Relaxed crystal structures

YGaO3 (P63/mmc), relaxed in r2SCAN:
{"group": "P6_3/mmc", "cell": {"a": 3.52, "c": 11.52}, "sites": [["Y", "2a", 0, 0, 0], ["Ga", "2c", "1/3", "2/3", 0.25], ["O", "2b", 0, 0, 0.25], ["O", "4f", "1/3", "2/3", 0.0871]]}

Ga2ZrO4 (P2/m), relaxed in r2SCAN:
{"group": "P2/m", "cell": {"a": 6.61, "b": 3.176, "c": 4.823, "beta": 93.66}, "sites": [["Zr", "1a", 0, 0, 0], ["Ga", "2n", 0.3206, 0.5, 0.5388], ["O", "2m", 0.2272, 0, 0.7088], ["O", "2n", 0.1445, 0.5, 0.2113]]}

Ga2HfO4 (P2/m), relaxed in r2SCAN:
{"group": "P2/m", "cell": {"a": 6.596, "b": 3.156, "c": 4.804, "beta": 93.68}, "sites": [["Hf", "1a", 0, 0, 0], ["Ga", "2n", 0.3204, 0.5, 0.5395], ["O", "2m", 0.2265, 0, 0.7121], ["O", "2n", 0.1434, 0.5, 0.2114]]}

Ga4O5 (Pmm2), relaxed in r2SCAN:
{"group": "Pmm2", "cell": {"a": 3.109, "b": 9.196, "c": 4.797}, "sites": [["Ga", "2g", 0, 0.132, 0], ["O", "2g", 0, 0.2511, 0.3223], ["Ga", "2h", 0.5, 0.3168, 0.4986], ["O", "2h", 0.5, 0.2032, 0.8241], ["O", "1d", 0.5, 0.5, 0.5997]]}

GaTaO3 (R-3), relaxed in r2SCAN:
{"group": "R-3", "cell": {"a": 5.249, "c": 20.734}, "sites": [["Ga", "6c", 0, 0, 0.3866], ["Ta", "6c", 0, 0, 0.1717], ["O", "18f", 0.3365, 0.0336, 0.2186]]}

GaTaO3 (R3m), relaxed in r2SCAN:
{"group": "R3m", "cell": {"a": 5.656, "c": 6.93}, "sites": [["Ga", "3a", 0, 0, 0], ["Ta", "3a", 0, 0, 0.4687], ["O", "9b", 0.1621, 0.8379, 0.2658]]}
